Relaxed structures: SbTa on amorphous ZrO2

The learned potential PET-MAD made the oxide and the electrode by melting and quenching. DFT then relaxed the atoms toward forces of 0.1 eV/Å.

A periodic stack of oxide and electrode (O84Sb26Ta25Zr42), relaxed in r2SCAN:
177
Lattice="10.5 0 0 0 10.5 0 0 0 27.5691" pbc="T T T"
O 6.225 5.186 0.056
Zr 3.378 9.274 0.073
Zr 2.941 2.418 0.154
Zr 0.631 5.788 0.345
Zr 8.938 9.203 0.693
O 7.618 7.472 0.811
Zr 9.589 2.224 0.875
Zr 6.327 0.93 1.02
O 4.814 2.605 1.241
O 0.007 4.072 1.159
O 10.28 7.567 1.189
O 10.29 0.243 1.274
O 3.027 0.376 1.289
O 4.58 7.949 1.295
O 7.562 2.681 1.459
O 7.217 9.719 1.772
Zr 6.297 4.284 1.869
O 4.386 5.432 1.901
O 2.199 2.649 2.079
O 1.638 5.871 2.202
O 2.162 8.627 2.165
Zr 1.416 0.018 2.513
Zr 6.637 7.819 2.479
Zr 3.395 7.032 2.811
O 7.15 5.781 2.915
O 5.482 0.8 3
O 10.023 2.325 2.979
Zr 0.904 3.943 3.212
Zr 0.281 7.384 3.192
Zr 3.952 2.312 3.297
O 8.417 7.917 3.514
O 10.003 5.503 3.594
O 5.564 3.659 3.719
O 0.131 9.404 3.668
O 5.057 7.617 3.913
O 2.49 0.836 4.041
O 8.16 0.482 4.053
O 2.819 3.914 4.236
O 1.994 7.104 4.355
Zr 8.358 6.035 4.703
Zr 6.22 0.454 4.904
Zr 9.154 2.167 4.927
O 8.141 4.076 5.148
Zr 9.138 9.481 5.131
O 0.461 3.321 5.154
O 4.602 1.904 5.287
O 9.938 7.426 5.486
Zr 6.034 3.728 5.672
O 6.512 6.013 5.716
O 7.147 9.125 5.664
O 4.667 9.775 5.684
Zr 2.921 0.298 5.934
O 7.131 1.985 5.87
O 9.805 0.636 6
Zr 5.409 7.784 6.005
Zr 2.328 3.679 6.22
Zr 1.635 7.356 6.333
O 1.664 9.347 6.271
O 3.632 7.206 6.473
O 2.273 1.865 6.916
O 4.371 4.203 6.876
O 1.39 5.326 7.011
Ta 4.302 4.429 8.923
Sb 6.186 2.33 9.036
Ta 1.628 5.299 9.029
Sb 6.153 6.549 9.095
Sb 5.068 9.178 9.103
Sb 9.264 1.817 9.164
Sb 1.138 8.167 9.192
Sb 9.241 5.223 9.545
Sb 2.544 2.326 9.875
Ta 3.496 6.965 10.271
Sb 8.933 7.958 10.594
Ta 7.03 0.31 10.677
Ta 7.981 3.195 11.422
Ta 0.32 3.639 11.378
Ta 2.981 4.54 11.557
Ta 0.841 6.499 11.608
Ta 6.335 8.117 11.593
Sb 9.829 0.794 11.767
Ta 5.259 2.616 11.773
Ta 5.66 5.508 11.867
Ta 8.719 5.769 12.432
Sb 1.83 9.183 12.382
Sb 4.828 10.43 12.511
Ta 2.593 2.015 12.963
Ta 3.367 6.841 13.205
Ta 7.484 0.821 13.347
Ta 1.306 4.633 13.842
Ta 9.775 2.679 13.933
Ta 6.989 3.801 13.862
Sb 8.096 8.423 13.893
Ta 4.212 4.237 13.99
Ta 0.741 7.391 14.479
Ta 5.872 6.563 14.642
Ta 5.1 1.65 14.749
Sb 0.873 0.404 14.772
Sb 9.242 5.374 15.082
Sb 3.817 8.578 15.42
Ta 2.667 2.575 15.715
Ta 2.827 5.734 15.935
Sb 6.542 9.827 15.935
Sb 7.79 2.14 16.02
Ta 5.455 4.096 16.438
Sb 0.39 3.728 16.839
Sb 10.106 9.242 16.839
Sb 7.447 6.274 17.284
Sb 4.501 1.224 17.538
Sb 0.968 6.912 17.613
Sb 4.641 6.954 17.697
Sb 1.542 0.876 17.929
Sb 3.323 3.825 18.327
Sb 7.25 3.65 18.535
O 6.072 3.209 20.594
O 4.355 5.922 20.693
O 10.418 7.436 20.859
O 7.882 5.372 21.119
O 4.836 0.628 21.46
O 2.724 2.07 21.479
O 1.382 5.141 21.474
Zr 9.825 5.686 21.537
Zr 6.102 6.359 21.512
O 6.392 8.33 21.468
O 9.851 3.504 21.618
O 1.053 0.169 21.66
O 7.611 1.274 21.677
Zr 4.619 2.835 21.833
Zr 7.782 3.201 21.906
O 2.473 8.434 22.028
Zr 0.201 8.973 22.027
Zr 2.954 6.399 22.058
Zr 3.019 10.488 22.195
Zr 1.317 3.253 22.259
Zr 6.556 10.202 22.267
O 8.75 9.32 22.475
O 6.087 4.396 22.797
O 3.207 4.164 22.979
O 4.799 6.745 23.022
O 9.647 5.828 23.463
O 5.288 2.135 23.606
O 4.909 9.787 23.698
O 2.6 0.696 24.021
O 8.22 3.045 23.976
O 2.463 6.482 24.073
O 0.289 8.596 24.082
O 0.882 3.425 24.247
O 7.229 0.085 24.35
Zr 8.714 9.153 24.476
O 7.122 7.805 24.582
Zr 5.049 7.901 24.589
Zr 5.802 3.923 24.78
O 9.768 0.428 25.048
Zr 2.55 4.519 25.036
Zr 9.464 4.607 25.118
Zr 4.691 0.895 25.202
O 7.399 5.111 25.216
O 4.485 5.379 25.394
Zr 1.589 7.705 25.427
Zr 8.13 1.628 25.475
O 3.385 8.701 25.497
Zr 1.221 0.634 25.606
O 3.753 2.871 25.59
O 0.89 5.66 25.796
O 6.229 2.209 26.007
O 8.866 8.469 26.414
O 3.132 0.688 26.496
O 9.211 3.023 26.472
Zr 7.458 6.743 26.509
O 5.454 7.45 26.526
O 1.255 9.431 26.647
O 9.25 5.761 26.832
O 1.01 1.97 27.1
O 5.303 10.395 27.141
O 2.681 4.5 27.271
O 2.466 7.145 27.322
O 8.186 0.682 27.439
Zr 4.31 6.002 27.494

A periodic stack of oxide and electrode (O84Sb26Ta25Zr42), relaxed in r2SCAN:
177
Lattice="10.5 0 0 0 10.5 0 0 0 27.5284" pbc="T T T"
Zr 6.877 5.664 0.068
Zr 1.971 3.193 0.305
O 5.776 9.851 0.32
Zr 7.04 1.128 0.368
O 2.899 1.331 0.566
Zr 9.312 3.457 0.582
O 0.523 4.795 0.924
O 2.874 6.568 1.246
O 0.231 2.233 1.447
O 0.104 7.399 1.387
Zr 9.038 8.942 1.422
O 7.702 2.843 1.619
O 8.545 5.254 1.557
Zr 1.981 8.566 1.748
O 3.266 3.504 1.895
O 5.809 5.165 1.859
O 5.641 1.307 2.01
O 0.36 9.835 2.065
O 8.384 0.281 2.304
Zr 3.729 1.5 2.545
O 3.35 9.932 2.467
Zr 3.803 5.401 2.624
O 8.013 7.895 2.696
Zr 10.486 5.81 2.76
Zr 10.363 1.043 3.068
Zr 7.313 4.444 3.085
O 1.813 1.581 3.617
O 1.696 5.095 3.623
O 2.261 7.918 3.636
O 5.915 9.645 3.649
O 4.621 6.954 3.672
Zr 6.978 0.957 3.768
O 6.154 3.021 3.874
O 9.243 4.761 3.961
O 8.856 2.066 4.068
Zr 4.078 9.011 4.259
O 10.299 7.18 4.356
O 4.053 4.413 4.534
Zr 7.105 8.179 4.461
O 4.16 0.971 4.565
O 6.989 5.934 4.635
O 8.071 9.949 4.888
O 0.21 0.075 5.099
Zr 2.124 0.971 5.533
Zr 1.987 4.268 5.528
Zr 1.486 7.468 5.523
Zr 4.993 6.063 5.633
Zr 5.162 2.85 5.693
Zr 9.079 5.868 5.74
O 5.382 8.071 5.744
O 2.663 9.439 5.688
O 6.857 1.707 5.82
O 0.588 2.711 5.801
Zr 8.997 2.404 6.049
O 2.983 6.211 6.077
O 8.311 7.725 6.145
O 0.554 5.561 6.162
O 3.139 2.631 6.282
Zr 9.443 9.517 6.327
O 8.502 4.18 6.59
O 5.524 4.473 6.723
O 0.349 8.18 7.072
O 8.954 0.773 7.292
Sb 1.605 0.396 8.936
Sb 1.765 3.823 9.099
Sb 2.905 7.865 9.144
Ta 0.132 8.384 9.139
Ta 9.284 0.343 9.169
Sb 9.977 5.583 9.414
Sb 7.668 3.12 9.622
Sb 7.835 8.213 9.57
Sb 6.534 0.332 10.021
Sb 3.587 5.392 10.56
Sb 10.053 2.274 10.925
Sb 4.088 9.198 11.352
Ta 0.797 10.132 11.616
Ta 0.918 4.538 11.78
Ta 9.713 7.144 11.785
Ta 1.884 7.463 11.892
Sb 6.501 6.965 12.076
Ta 7.573 1.789 12.238
Ta 8.391 9.592 12.159
Sb 5.49 3.519 12.719
Sb 2.193 2.092 12.825
Sb 9.049 4.466 13.388
Ta 3.089 4.729 13.399
Ta 9.941 1.427 13.695
Sb 5.854 0.107 13.82
Ta 2.852 10.061 13.828
Ta 0.016 8.969 14.019
Ta 8.24 7.223 14.201
Ta 0.648 6.3 14.428
Sb 3.497 7.319 14.355
Ta 5.655 5.359 14.725
Ta 4.079 2.198 14.995
Ta 7.019 2.678 14.95
Ta 1.02 3.617 15.028
Ta 8.259 10.396 15.343
Ta 1.211 0.553 15.81
Ta 8.355 5.14 16.03
Ta 4.249 9.465 16.105
Ta 3.115 5.22 16.293
Sb 6.627 7.979 16.427
Sb 9.416 2.375 16.523
Ta 9.43 7.956 16.528
Ta 1.717 8.294 16.453
Sb 5.944 1.092 17.104
Sb 2.594 2.599 17.323
Sb 5.725 4.276 17.322
Sb 0.478 5.651 17.274
Sb 10.229 10.022 18.11
Sb 3.711 7.175 18.304
Sb 2.765 10.167 18.413
Sb 7.856 6.438 18.537
O 4.586 9.575 20.445
O 8.011 8.942 20.477
O 0.674 5.296 20.627
O 5.629 2.61 21.088
O 3.302 4.628 21.137
O 1.382 8.286 21.053
O 8.467 3.564 21.196
Zr 2.251 6.274 21.348
Zr 9.813 8.685 21.28
Zr 6.307 9.288 21.399
Zr 3.016 9.538 21.694
O 9.856 0.079 21.828
Zr 9.809 4.758 21.907
O 9.13 6.676 21.86
Zr 3.981 3.028 22.001
O 2.818 1.186 22.075
O 3.657 7.55 22.25
O 7.031 0.306 22.523
Zr 6.949 3.193 22.457
O 6.499 7.689 22.632
O 4.693 9.675 23.047
O 5.435 4.456 23.105
O 1.507 6.169 23.295
O 9.511 8.623 23.449
O 1.646 9.703 23.459
Zr 8.942 0.22 23.569
O 0.187 3.801 23.569
O 8.221 4.739 23.617
O 5.241 2.196 23.731
Zr 8.205 6.827 23.724
Zr 1.861 1.152 23.915
O 2.868 3.249 23.891
Zr 4.808 7.61 23.943
O 7.951 2.113 23.968
Zr 5.791 0.375 24.306
O 10.393 1.296 24.496
Zr 0.963 7.986 24.557
Zr 1.685 4.656 24.735
O 9.899 6.457 24.886
O 7.517 9.912 24.933
Zr 9.219 3.283 25.01
O 4.115 5.826 24.971
O 2.943 7.999 25.022
Zr 4.812 3.818 25.061
O 6.742 7.094 25.089
O 3.206 0.75 25.268
O 5.086 9.189 25.472
O 0.561 3.421 26.181
O 1.593 6.094 26.226
O 5.653 1.366 26.319
O 0.254 8.374 26.35
O 3.171 3.909 26.425
O 6.163 4.279 26.406
Zr 6.846 8.701 26.511
O 8.8 4.831 26.57
O 8.518 2.201 26.728
Zr 3.448 6.939 26.734
Zr 4.029 0.012 26.957
Zr 10.166 6.464 26.964
O 5.437 7.044 27.329
O 8.238 7.381 27.447
O 8.236 9.996 27.429
O 2.97 8.83 27.508

A periodic stack of oxide and electrode (O84Sb26Ta25Zr42), relaxed in r2SCAN:
177
Lattice="10.5 0 0 0 10.5 0 0 0 27.0689" pbc="T T T"
Zr 4.11 0.837 0.136
Zr 7.113 9.677 0.119
O 2.509 2.396 0.162
O 5.108 5.645 0.156
Zr 7.203 2.392 0.309
O 9.104 3.442 0.27
Zr 3.416 4.362 0.344
O 5.082 2.775 0.527
O 1.126 8.398 0.504
O 0.364 1.025 0.782
O 9.101 8.995 0.834
O 8.287 0.786 0.92
O 2.389 5.972 1.137
O 2.682 10.431 1.106
O 7.426 6.216 1.164
O 5.828 0.435 1.258
O 10.186 6.047 1.621
Zr 5.446 6.979 1.634
O 0.863 3.592 1.744
O 4.09 8.41 1.917
O 6.749 8.602 2.022
Zr 1.925 1.802 2.185
O 7.193 3.255 2.172
Zr 9.287 4.024 2.299
Zr 2.053 8.815 2.29
Zr 9.559 0.154 2.437
O 3.483 3.965 2.43
Zr 8.676 7.373 2.405
O 3.916 1.389 2.587
Zr 5.318 2.811 2.932
Zr 1.801 5.137 3.017
O 1.111 0.136 3.107
O 10.202 8.658 3.139
Zr 5.087 10.03 3.056
O 9.652 2.168 3.218
O 8.317 5.452 3.36
O 5.461 6.3 3.456
O 1.982 7.131 3.598
O 6.087 1.133 3.906
O 3.291 9.686 3.945
O 0.031 4.556 4.085
O 8.516 10.364 4.12
O 1.839 2.391 4.293
O 8.199 7.59 4.497
O 5.139 3.544 4.784
O 5.865 9.186 4.834
O 2.476 5.064 5.032
Zr 2.104 0.313 5.151
Zr 10.37 2.654 5.191
Zr 8.957 5.67 5.236
Zr 5.91 7.153 5.151
Zr 9.77 8.963 5.313
Zr 7.103 0.171 5.549
O 0.073 0.699 5.607
Zr 2.167 7.062 5.637
O 8.668 3.666 5.793
O 10.425 6.925 5.786
O 1.396 8.978 5.793
O 4.118 7.207 5.93
O 3.422 1.385 6.139
Zr 3.147 3.362 6.051
O 7.016 5.723 6.118
Zr 6.408 3.669 6.355
O 8.331 9.455 6.563
O 6.787 1.771 6.666
O 1.112 3.245 6.861
O 4.656 4.026 7.215
Ta 0.921 3.18 8.907
Sb 1.026 6.068 8.904
Sb 3.279 8.025 8.991
Sb 2.065 0.466 9.084
Sb 3.761 2.679 9.302
Sb 8.615 4.485 9.64
Sb 9.631 1.321 9.966
Sb 4.621 5.771 10.456
Ta 2.093 4.447 11.144
Ta 9.799 6.518 11.226
Sb 7.756 8.349 11.312
Sb 0.297 9.41 11.28
Ta 2.094 7.259 11.452
Ta 1.975 1.594 11.742
Ta 6.837 4.478 11.857
Sb 7.626 1.812 12.006
Ta 10.226 3.336 12.012
Sb 4.39 3.117 12.173
Sb 4.395 8.495 12.522
Ta 3.9 5.826 13.355
Ta 6.671 9.888 13.364
Ta 1.108 5.866 13.595
Ta 9.627 8.082 13.609
Ta 1.813 9.379 13.643
Sb 8.877 5.178 13.661
Ta 6.758 7.005 13.758
Sb 4.071 0.674 13.859
Sb 0.357 1.448 14.068
Ta 2.428 3.365 14.202
Sb 5.888 4.184 14.684
Sb 7.874 1.207 15.215
Ta 4.226 8.345 15.399
Ta 10.043 9.811 15.82
Ta 1.444 7.674 15.877
Ta 7.171 8.902 15.853
Ta 2.213 0.409 16.012
Ta 9.1 6.85 16.041
Sb 0.485 4.633 16.145
Ta 3.27 5.358 16.071
Ta 5.905 6.348 16.495
Sb 2.995 2.826 17.154
Sb 4.591 10.238 17.463
Sb 5.69 3.813 17.562
Sb 7.926 0.351 17.983
Sb 0.284 1.05 18.123
Sb 3.72 7.168 18.087
Ta 1.011 6.389 18.304
Ta 1.849 9.208 18.31
Sb 8.634 5.428 18.394
Ta 9.754 8.46 18.379
Sb 6.978 7.713 18.662
O 1.267 5.782 20.131
O 2.145 9.74 20.263
O 4.303 1.437 20.492
O 3.908 4.59 20.587
O 9.585 8.663 20.581
O 6.71 3.746 20.804
Zr 4.203 10.015 20.81
O 6.163 9.804 20.966
Zr 0.325 10.363 21.066
Zr 2.962 6.16 21.289
Zr 10.333 6.785 21.286
Zr 4.848 3.098 21.404
O 4.221 7.777 21.486
Zr 7.686 8.792 21.587
O 9.438 4.946 21.684
O 6.771 6.725 21.698
O 0.864 1.78 21.824
Zr 7.446 4.831 22.205
O 1.449 7.486 22.264
O 8.827 10.492 22.354
O 1.422 4.877 22.542
Zr 0.047 3.406 22.561
O 9.064 7.505 22.812
O 1.154 10.006 22.833
O 3.744 10.459 22.797
O 3.548 2.782 23.085
O 5.847 3.993 23.145
O 3.804 5.788 23.161
Zr 5.32 7.111 23.183
O 8.716 2.934 23.314
O 6.247 1.272 23.38
O 6.681 8.835 23.531
Zr 2.272 1.176 23.614
Zr 8.234 1.049 23.983
Zr 1.919 8.443 24.082
O 4.035 8.349 24.231
Zr 2.401 4.741 24.328
O 6.974 6.166 24.253
Zr 5.175 10.119 24.348
O 1.127 2.926 24.352
Zr 5.367 2.816 24.655
Zr 8.505 7.786 24.714
O 3.985 1.243 25.104
O 1.976 6.621 25.071
O 0.071 8.233 25.197
O 1.764 10.273 25.22
O 9.883 1.348 25.423
O 3.956 4.104 25.424
O 8.524 9.775 25.366
O 6.724 1.111 25.762
O 6.859 3.738 25.791
O 9.181 6.194 25.931
O 6.978 7.817 26.229
O 1.376 4.578 26.284
Zr 7.128 5.691 26.321
O 5.084 9.687 26.305
Zr 10.442 9.987 26.351
Zr 0.404 2.74 26.589
Zr 0.632 6.568 26.807

A periodic stack of oxide and electrode (O84Sb26Ta25Zr42), relaxed in r2SCAN:
177
Lattice="10.5 0 0 0 10.5 0 0 0 27.4936" pbc="T T T"
O 5.693 3.862 0.037
Zr 6.874 8.729 0.043
O 7.73 0.073 0.112
Zr 7.309 5.346 0.147
Zr 3.225 9.572 0.068
O 8.233 3.172 0.186
Zr 6.386 1.852 0.275
Zr 3.787 5.931 0.422
O 1.795 6.137 0.612
O 10.001 1.389 0.986
O 7.958 7.301 1.095
O 0.166 3.863 1.26
O 3.536 7.939 1.26
O 10.088 9.159 1.312
O 2.238 0.099 1.435
O 4.844 1.447 1.662
O 3.079 4.235 1.68
O 5.821 9.117 1.883
O 5.183 6.1 2.046
O 10.356 6.628 1.98
O 7.638 4.685 2.092
O 7.256 1.808 2.197
Zr 8.912 3.003 2.219
Zr 1.21 5.133 2.394
Zr 0.541 0.29 2.468
Zr 3.566 2.517 2.795
Zr 4.582 7.798 2.982
Zr 9.11 7.948 2.966
Zr 6.25 0.279 3.155
O 8.058 9.729 3.312
O 1.795 1.732 3.476
O 9.709 1.603 3.567
Zr 6.358 5.171 3.553
O 2.628 7.007 3.632
O 9.918 4.209 3.669
O 4.846 3.774 3.841
O 7.605 6.837 3.98
O 0.095 9.395 3.952
O 2.06 4.227 4.217
O 4.606 1.226 4.284
O 5.41 9.153 4.392
O 5.101 6.488 4.715
O 10.158 6.915 4.663
Zr 0.443 2.777 4.891
O 7.305 4.059 4.947
O 7.124 1.126 4.956
Zr 1.477 7.893 5.029
Zr 8.912 0.161 5.092
Zr 3.422 5.318 5.295
Zr 9.021 5.338 5.411
Zr 5.625 2.633 5.607
O 2.556 9.471 5.596
Zr 6.746 7.801 5.862
O 10.312 1.253 6.005
O 8.24 9.07 6.049
Zr 4.392 10.102 5.961
O 10.271 4.132 6.245
O 2.22 6.543 6.26
O 4.342 4.015 6.394
O 7.745 6.295 6.665
O 4.943 1.26 6.876
O 5.342 8.677 6.959
Sb 6.89 3.318 8.553
Sb 8.318 5.725 9.326
Sb 6.972 10.254 9.446
Sb 4.498 2.379 9.802
Sb 9.132 8.376 9.852
Sb 9.985 0.575 10.791
Ta 5.864 4.881 10.754
Sb 3.274 6.14 10.786
Ta 7.295 2.054 11.082
Sb 5.537 7.915 11.348
Sb 2.503 10.107 11.334
Sb 9.59 4.181 11.39
Ta 5.181 0.156 11.568
Ta 7.843 6.644 12.208
Sb 0.178 7.455 12.437
Ta 8.108 9.648 12.383
Ta 4.511 2.967 12.501
Sb 1.627 2.196 12.682
Ta 7.235 3.941 13.106
Ta 9.349 1.956 13.238
Ta 5.065 5.736 13.206
Ta 3.054 8.068 13.178
Sb 2.271 5.056 13.407
Ta 0.583 9.98 13.563
Ta 6.575 1.3 13.744
Ta 3.703 0.768 13.989
Ta 9.688 5.247 13.982
Ta 5.864 8.908 14.133
Ta 8.879 8.049 14.598
Ta 5.15 3.308 15.133
Sb 7.146 5.776 15.232
Ta 1.256 7.023 15.189
Ta 0.774 1.49 15.389
Ta 8.441 0.141 15.457
Sb 4.148 6.757 15.6
Ta 8.338 2.969 15.691
Ta 3.014 9.342 15.722
Sb 0.752 4.236 16.204
Ta 5.757 0.559 16.332
Sb 0.199 9.33 16.405
Sb 3.225 1.711 16.67
Ta 6.429 8.169 16.719
Ta 9.452 6.332 16.759
Sb 6.03 3.121 17.812
Sb 9.954 1.603 17.914
Sb 1.744 7.397 18.058
Sb 4.198 9.451 18.364
Sb 7.637 10.431 18.385
Sb 8.679 4.149 18.463
Sb 4.838 6.483 18.577
Sb 8.196 7.602 18.926
O 5.067 6.859 20.659
O 0.176 9.769 20.807
O 6.806 1.958 21.078
O 0.79 2.828 21.119
O 2.747 0.996 21.222
O 7.385 5.508 21.175
O 0.011 6.351 21.23
Zr 7.279 0.074 21.545
O 2.659 7.938 21.484
O 5.627 9.447 21.478
O 4.516 4.091 21.559
Zr 6.567 3.773 21.746
Zr 6.826 7.231 21.816
Zr 0.587 8.191 21.847
Zr 0.589 0.928 21.869
Zr 10.473 4.513 21.919
Zr 3.672 6.188 21.98
Zr 3.665 9.872 22.103
O 8.222 8.794 22.161
Zr 3.058 2.772 22.259
O 9.114 1.029 22.436
O 2.114 4.762 22.368
O 8.607 3.853 22.79
O 1.735 9.769 23.032
O 5.349 6.414 23.163
O 4.088 1.103 23.387
O 1.432 2.025 23.476
O 6.858 0.209 23.571
O 6.303 3.18 23.646
O 7.901 6.857 23.763
O 10.415 8.318 23.826
O 0.098 5.089 23.872
O 2.914 6.826 23.876
O 4.296 9.003 23.936
Zr 8.107 1.922 24.08
O 3.436 3.551 24.207
Zr 8.439 8.918 24.293
Zr 8.665 5.206 24.617
Zr 1.97 5.158 24.684
Zr 1.906 8.532 24.848
Zr 5.168 0.182 24.984
O 9.017 0.234 25.084
Zr 4.976 7.247 25.068
O 9.164 3.168 25.229
Zr 2.34 1.86 25.27
O 6.485 8.765 25.334
Zr 5.236 3.635 25.388
O 6.869 4.984 25.559
O 2.89 10.37 25.602
O 6.623 1.769 25.681
O 1.076 6.707 25.698
O 3.993 5.355 25.894
O 4.231 1.989 26.13
O 1.522 3.683 26.073
O 3.459 7.899 26.225
O 0.632 1.283 26.264
O 8.933 8.427 26.362
O 9.215 5.601 26.662
O 1.039 9.018 26.722
Zr 10.266 3.014 26.932
O 5.136 10.143 27.028
Zr 9.765 10.322 27.007
O 5.806 6.867 27.06
Zr 10.497 7.212 27.433

A periodic stack of oxide and electrode (O84Sb26Ta25Zr42), relaxed in r2SCAN:
177
Lattice="10.5 0 0 0 10.5 0 0 0 27.1894" pbc="T T T"
Zr 2.224 3.075 0.063
Zr 2.219 8.665 0.197
Zr 9.887 0.934 0.375
Zr 7.625 3.456 0.63
O 3.563 4.579 0.64
Zr 10.037 6.109 0.675
O 0.939 10.114 0.909
O 3.821 7.114 0.957
O 3.396 1.702 1.091
O 1.028 4.592 1.135
O 1.156 7.197 1.131
O 6.059 10.127 1.095
O 6.526 7.561 1.299
O 0.825 2.094 1.513
O 3.369 9.604 1.53
O 6.15 2.239 1.636
O 6.155 4.886 1.635
O 8.721 2.02 1.849
O 8.901 4.761 1.802
O 8.802 9.937 1.751
Zr 2.534 5.784 2.027
O 9.272 7.248 2.278
Zr 4.903 8.461 2.275
Zr 2.194 0.681 2.403
Zr 7.253 0.561 2.562
Zr 7.499 6.355 2.764
Zr 10.342 3.26 2.945
Zr 5.543 3.61 3.226
O 3.737 4.821 3.386
O 3.051 7.385 3.479
Zr 9.553 8.921 3.466
O 5.668 7.063 3.64
O 4.09 2.28 3.679
O 0.819 4.934 3.682
O 5.829 9.716 3.666
O 0.749 10.145 3.777
O 1.575 2.271 3.909
O 7.22 4.669 3.961
O 3.289 10.353 3.979
O 6.537 1.851 4.177
O 8.331 10.336 4.242
O 8.002 7.735 4.367
O 9.518 2.337 4.516
O 0.451 7.745 4.804
Zr 4.795 0.829 4.984
Zr 4.269 6.289 5.003
Zr 2.237 8.914 4.956
Zr 2.991 3.436 5.129
O 5.057 4.304 5.331
Zr 0.458 5.854 5.432
Zr 6.401 8.509 5.383
Zr 0.682 1.244 5.637
O 4.207 8.359 5.634
O 9.138 5.292 5.733
Zr 7.983 1.361 5.766
O 2.537 5.518 5.759
Zr 7.193 4.827 6.003
O 3.706 1.916 6.191
O 6.066 6.59 6.186
O 6.357 10.483 6.154
O 1.755 10.196 6.325
O 1.254 3.127 6.386
O 9.61 0.704 6.643
O 7.32 2.998 6.667
Sb 1.808 3.834 8.381
Sb 0.618 6.425 8.511
Sb 7.246 8.408 8.64
Sb 8.388 5.602 8.9
Sb 8.517 1.711 9.427
Sb 4.697 0.208 9.51
Sb 1.624 0.104 10.489
Ta 0.47 2.788 10.696
Sb 9.68 8.845 10.662
Ta 6.881 9.649 11.081
Ta 8.441 3.907 11.199
Ta 6.314 1.825 11.334
Sb 3.592 2.399 11.267
Ta 10.193 6.143 11.287
Ta 7.4 6.957 11.283
Sb 4.666 7.701 11.307
Sb 2.178 5.258 11.678
Sb 5.882 4.615 11.947
Ta 9.193 0.918 12.085
Ta 4.065 10.208 12.528
Ta 1.031 9.285 13.02
Ta 1.589 1.571 13.075
Ta 10.318 3.648 13.331
Ta 8.796 8.5 13.389
Ta 8.306 5.612 13.537
Ta 6.832 0.129 13.711
Ta 7.556 2.817 13.659
Ta 6.155 7.76 13.973
Ta 4.506 1.864 14.191
Ta 0.611 6.417 14.196
Sb 3.25 7.958 14.151
Sb 2.609 4.152 14.311
Ta 9.568 0.9 14.734
Sb 6.015 4.791 15.134
Ta 2.206 0.133 15.278
Sb 0.015 8.84 15.71
Ta 4.918 9.887 15.659
Ta 8.896 3.905 15.89
Ta 8.491 6.779 15.957
Ta 6.795 1.79 16.092
Sb 0.894 2.57 16.106
Ta 7.733 9.572 16.158
Sb 2.324 6.072 16.774
Sb 3.971 1.904 17.02
Sb 5.833 7.488 17.043
Sb 9.128 1.371 17.639
Sb 2.879 9.046 17.573
Sb 6.952 4.532 17.866
Sb 10.249 5.497 17.935
Sb 5.995 0.22 18.32
Sb 8.459 8.043 18.529
O 2.787 1.016 20.464
O 3.342 8.07 20.734
O 2.268 4.87 20.812
O 10.275 7.311 20.851
O 7.601 1.822 20.954
O 0.234 3.091 20.971
O 5.231 5.495 21.088
O 8.825 4.886 21.233
Zr 2.215 2.676 21.291
Zr 0.339 5.459 21.333
O 7.205 7.633 21.374
Zr 3.368 9.871 21.506
O 5.398 10.377 21.501
Zr 3.534 6.304 21.665
Zr 7.021 5.717 21.804
Zr 8.911 2.893 21.866
O 4.09 2.934 22.047
Zr 5.913 1.82 22.191
O 1.439 9.989 22.302
Zr 0.055 8.526 22.391
O 8.806 9.521 22.468
O 7.016 3.627 22.612
O 1.636 6.972 22.564
Zr 6.655 9.063 22.564
O 4.883 8.071 23.115
O 0.442 4.628 23.237
O 6.965 0.548 23.426
O 1.929 2.259 23.358
O 3.244 5.343 23.501
O 3.582 10.292 23.573
O 9.512 1.916 23.658
O 6.902 5.998 23.795
O 10.025 7.153 23.853
O 5.385 2.494 24.082
Zr 3.588 3.433 24.143
Zr 8.736 0.029 24.294
Zr 1.764 0.413 24.356
Zr 1.469 6.092 24.427
O 8.683 4.361 24.498
O 0.125 9.77 24.492
O 7.581 8.647 24.643
Zr 6.674 3.962 24.703
Zr 10.38 3.374 24.932
Zr 4.244 8.75 24.9
Zr 8.533 6.512 24.983
O 1.859 4.13 25.435
O 4.879 4.716 25.421
O 2.615 7.459 25.543
O 5.478 10.149 25.839
O 3.579 2.206 25.872
O 10.374 5.65 25.899
O 2.742 9.954 25.92
O 0.826 1.648 25.973
O 5.553 7.582 26.087
O 6.558 2.517 26.336
O 8.451 0.058 26.357
O 7.239 5.135 26.501
O 9.299 2.901 26.718
O 8.677 7.464 26.8
Zr 7.099 8.886 26.787
Zr 5.069 1.275 26.978
Zr 5.22 5.794 27.084
